Relaxed structures from a DFT study of MoO(C6H6) adsorbed on Mo(321)

They can include metastable forms and reference structures, such as a clean host or a free molecule. Learned potentials proposed many of the starting structures, and made any amorphous part.

A slab (C6H6Mo67O), relaxed in rev-vdW-DF2 with the first 30 atoms held:
80
Lattice="9.9571 0 0 -1.9914 11.1768 0 0 0 25" pbc="T T F"
Mo 0 0 6
Mo 7.966 1.863 6
Mo 5.974 3.726 6
Mo 3.983 5.588 6
Mo 1.991 7.451 6
Mo 0 9.314 6
Mo 2.987 0.532 6.841
Mo 0.996 2.395 6.841
Mo 8.961 4.258 6.841
Mo 6.97 6.121 6.841
Mo 4.978 7.983 6.841
Mo 2.987 9.846 6.841
Mo 5.974 1.065 7.683
Mo 3.983 2.927 7.683
Mo 1.991 4.79 7.683
Mo 0 6.653 7.683
Mo 7.966 8.516 7.683
Mo 5.974 10.379 7.683
Mo 8.961 1.597 8.525
Mo 6.97 3.46 8.525
Mo 4.978 5.322 8.525
Mo 2.987 7.185 8.525
Mo 0.996 9.048 8.525
Mo -0.996 10.911 8.525
Mo 3.983 0.266 9.366
Mo 1.991 2.129 9.366
Mo 0 3.992 9.366
Mo 7.966 5.854 9.366
Mo 5.974 7.717 9.366
Mo 3.983 9.58 9.366
Mo 6.989 0.794 10.218
Mo 4.997 2.659 10.219
Mo 2.99 4.522 10.17
Mo 1.004 6.394 10.232
Mo -0.982 8.25 10.219
Mo 6.989 10.114 10.211
Mo 4.003 6.905 11.043
Mo 2.025 8.765 11.033
Mo 0.043 1.306 11.077
Mo 7.999 3.173 11.067
Mo 6.009 5.054 11.062
Mo 0.047 10.623 11.076
Mo 3.019 1.863 11.915
Mo 1.017 3.718 11.866
Mo -0.958 5.572 11.9
Mo 7.017 7.437 11.927
Mo 4.991 9.305 11.879
Mo 3.008 11.169 11.885
Mo 3.986 4.286 12.702
Mo 1.974 6.094 12.724
Mo 7.978 0.503 12.769
Mo 6.009 2.36 12.832
Mo 0.034 7.985 12.784
Mo 8.003 9.829 12.77
Mo 0.99 1.109 13.495
Mo 8.979 2.915 13.494
Mo 6.975 4.766 13.536
Mo 3.037 8.558 13.532
Mo 0.997 10.417 13.469
Mo 4.919 6.686 13.659
Mo -0.011 5.259 14.222
Mo 4.042 1.576 14.302
Mo 1.95 3.459 14.339
Mo 7.963 7.126 14.256
Mo 6.075 9.093 14.272
Mo 3.928 10.857 14.337
Mo 4.87 4.245 14.95
C 3.537 7.427 15.586
O 3.4 2.973 15.674
C 4.767 6.648 15.848
H 2.608 6.88 15.779
C 3.462 8.886 15.855
C 5.993 7.451 16.07
C 4.705 9.583 16.245
H 6.877 6.883 16.424
H 2.541 9.201 16.357
H 4.642 5.771 16.545
C 5.909 8.827 16.469
H 4.616 10.525 16.81
H 6.759 9.294 16.972

A slab (C6H6Mo67O), relaxed in rev-vdW-DF2 with the first 30 atoms held:
80
Lattice="9.9571 0 0 -1.9914 11.1768 0 0 0 25" pbc="T T F"
Mo 0 0 6
Mo 7.966 1.863 6
Mo 5.974 3.726 6
Mo 3.983 5.588 6
Mo 1.991 7.451 6
Mo 0 9.314 6
Mo 2.987 0.532 6.841
Mo 0.996 2.395 6.841
Mo 8.961 4.258 6.841
Mo 6.97 6.121 6.841
Mo 4.978 7.983 6.841
Mo 2.987 9.846 6.841
Mo 5.974 1.065 7.683
Mo 3.983 2.927 7.683
Mo 1.991 4.79 7.683
Mo 0 6.653 7.683
Mo 7.966 8.516 7.683
Mo 5.974 10.379 7.683
Mo 8.961 1.597 8.525
Mo 6.97 3.46 8.525
Mo 4.978 5.322 8.525
Mo 2.987 7.185 8.525
Mo 0.996 9.048 8.525
Mo -0.996 10.911 8.525
Mo 3.983 0.266 9.366
Mo 1.991 2.129 9.366
Mo 0 3.992 9.366
Mo 7.966 5.854 9.366
Mo 5.974 7.717 9.366
Mo 3.983 9.58 9.366
Mo 6.988 0.794 10.204
Mo 4.991 2.661 10.21
Mo 3.008 4.525 10.216
Mo 1.012 6.388 10.224
Mo -0.987 8.245 10.188
Mo 6.98 10.11 10.226
Mo 0.044 1.307 11.066
Mo 8.002 3.166 11.063
Mo 6.016 5.045 11.062
Mo 4.014 6.912 11.081
Mo 2.042 8.773 11.086
Mo 0.028 10.615 11.063
Mo 3.002 1.847 11.88
Mo 1.043 3.706 11.889
Mo -0.966 5.571 11.915
Mo 6.997 7.456 11.874
Mo 5.019 9.312 11.915
Mo 2.997 11.164 11.871
Mo 5.987 2.391 12.728
Mo 0.019 7.999 12.724
Mo 7.984 0.526 12.77
Mo 4 4.239 12.764
Mo 2.038 6.112 12.826
Mo 7.966 9.815 12.78
Mo 0.968 1.11 13.469
Mo 8.922 2.936 13.495
Mo 6.946 4.817 13.475
Mo 5.013 6.641 13.478
Mo 3.02 8.493 13.617
Mo 0.991 10.409 13.617
Mo 1.962 3.411 14.244
Mo 4.049 10.991 14.241
Mo 3.926 1.576 14.271
Mo 0.028 5.212 14.267
Mo 7.914 7.171 14.329
Mo 5.975 8.978 14.269
Mo 0.86 7.83 15.016
O -0.585 6.606 15.658
C 3.933 9.464 15.995
C 1.551 11.151 15.997
C 2.584 8.802 16.071
C 1.401 9.691 16.091
C 4.88 0.534 16.263
H 4.768 8.811 16.334
H 2.697 0.527 16.425
C 4.015 10.842 16.434
H 4.947 1.529 16.722
H 2.597 7.972 16.801
H 0.573 9.411 16.777
H 6.925 0.044 16.887

A slab (C6H6Mo67O), relaxed in rev-vdW-DF2 with the first 30 atoms held:
80
Lattice="9.9571 0 0 -1.9914 11.1768 0 0 0 25" pbc="T T F"
Mo 0 0 6
Mo 7.966 1.863 6
Mo 5.974 3.726 6
Mo 3.983 5.588 6
Mo 1.991 7.451 6
Mo 0 9.314 6
Mo 2.987 0.532 6.841
Mo 0.996 2.395 6.841
Mo 8.961 4.258 6.841
Mo 6.97 6.121 6.841
Mo 4.978 7.983 6.841
Mo 2.987 9.846 6.841
Mo 5.974 1.065 7.683
Mo 3.983 2.927 7.683
Mo 1.991 4.79 7.683
Mo 0 6.653 7.683
Mo 7.966 8.516 7.683
Mo 5.974 10.379 7.683
Mo 8.961 1.597 8.525
Mo 6.97 3.46 8.525
Mo 4.978 5.322 8.525
Mo 2.987 7.185 8.525
Mo 0.996 9.048 8.525
Mo -0.996 10.911 8.525
Mo 3.983 0.266 9.366
Mo 1.991 2.129 9.366
Mo 0 3.992 9.366
Mo 7.966 5.854 9.366
Mo 5.974 7.717 9.366
Mo 3.983 9.58 9.366
Mo 6.979 0.802 10.214
Mo 4.993 2.664 10.216
Mo 3.006 4.528 10.214
Mo 1.014 6.389 10.211
Mo -0.981 8.244 10.221
Mo 6.975 10.108 10.183
Mo 0.035 1.304 11.067
Mo 8.003 3.167 11.061
Mo 6.007 5.042 11.065
Mo 4.017 6.91 11.067
Mo 2.024 8.776 11.083
Mo 0.057 10.621 11.063
Mo 5.002 0.009 11.874
Mo 3.006 1.841 11.892
Mo 1.031 3.714 11.899
Mo -0.961 5.563 11.907
Mo 6.991 7.449 11.914
Mo 5.003 9.33 11.871
Mo 7.972 9.843 12.733
Mo 7.964 0.521 12.774
Mo 6.004 2.413 12.759
Mo 3.988 4.237 12.758
Mo 2.007 6.126 12.769
Mo 0.037 7.952 12.78
Mo 0.968 1.098 13.506
Mo 8.93 2.952 13.495
Mo 6.924 4.786 13.491
Mo 4.972 6.68 13.47
Mo 3.027 8.521 13.528
Mo 0.987 10.383 13.645
Mo 1.978 3.431 14.228
Mo -0.039 5.286 14.236
Mo 3.946 1.647 14.285
Mo 7.992 7.138 14.293
Mo 5.92 9.033 14.346
Mo 4.038 10.951 14.271
Mo -1.156 9.551 14.998
O 7.258 8.494 15.744
C 2.116 9.018 15.664
H 1.816 7.967 15.771
C 1.018 9.998 15.874
C 3.42 0.226 16.057
C 3.465 9.359 16.095
C 4.819 0.566 16.299
H 4.125 8.544 16.414
H 2.661 0.878 16.504
C 3.8 10.692 16.478
H 0.284 9.656 16.654
H 5.044 1.528 16.774
H 4.727 10.889 17.02

A slab (C6H6Mo67O), relaxed in rev-vdW-DF2 with the first 30 atoms held:
80
Lattice="9.9571 0 0 -1.9914 11.1768 0 0 0 25" pbc="T T F"
Mo 0 0 6
Mo 7.966 1.863 6
Mo 5.974 3.726 6
Mo 3.983 5.588 6
Mo 1.991 7.451 6
Mo 0 9.314 6
Mo 2.987 0.532 6.841
Mo 0.996 2.395 6.841
Mo 8.961 4.258 6.841
Mo 6.97 6.121 6.841
Mo 4.978 7.983 6.841
Mo 2.987 9.846 6.841
Mo 5.974 1.065 7.683
Mo 3.983 2.927 7.683
Mo 1.991 4.79 7.683
Mo 0 6.653 7.683
Mo 7.966 8.516 7.683
Mo 5.974 10.379 7.683
Mo 8.961 1.597 8.525
Mo 6.97 3.46 8.525
Mo 4.978 5.322 8.525
Mo 2.987 7.185 8.525
Mo 0.996 9.048 8.525
Mo -0.996 10.911 8.525
Mo 3.983 0.266 9.366
Mo 1.991 2.129 9.366
Mo 0 3.992 9.366
Mo 7.966 5.854 9.366
Mo 5.974 7.717 9.366
Mo 3.983 9.58 9.366
Mo 6.988 0.798 10.208
Mo 4.995 2.655 10.214
Mo 3.006 4.527 10.223
Mo 1.005 6.381 10.184
Mo -0.981 8.25 10.23
Mo 6.985 10.11 10.22
Mo 2.021 8.768 11.05
Mo 0.033 10.629 11.033
Mo 0.043 1.304 11.072
Mo 8.008 3.162 11.073
Mo 6.011 5.034 11.074
Mo 4.008 6.912 11.081
Mo 4.994 0.002 11.868
Mo 2.988 1.857 11.897
Mo 1.036 3.711 11.891
Mo -0.97 5.567 11.887
Mo 7.013 7.43 11.891
Mo 5.029 9.299 11.918
Mo 0.005 7.976 12.721
Mo 8.006 0.517 12.77
Mo 5.991 2.366 12.763
Mo 4.003 4.207 12.79
Mo 2 6.133 12.754
Mo 8.008 9.842 12.776
Mo 0.988 1.103 13.473
Mo 8.994 2.943 13.498
Mo 6.965 4.756 13.479
Mo 1.047 10.412 13.523
Mo 4.971 6.615 13.552
Mo 2.95 8.582 13.633
Mo -0.061 5.338 14.197
Mo 7.929 7.151 14.203
Mo 3.925 1.528 14.316
Mo 5.988 8.987 14.252
Mo 4.069 10.937 14.27
Mo 2.088 3.472 14.42
Mo 2.963 6.118 15.047
C 1.527 9.226 15.543
H 0.601 8.666 15.713
C 2.763 8.428 15.81
C 1.433 10.671 15.855
O 2.531 4.444 15.998
C 3.984 9.267 16.015
C 4.658 0.206 16.239
H 4.874 8.709 16.377
H 0.507 10.975 16.353
C 3.877 10.636 16.454
H 2.629 7.619 16.593
H 4.56 1.144 16.808
H 4.718 11.099 16.977
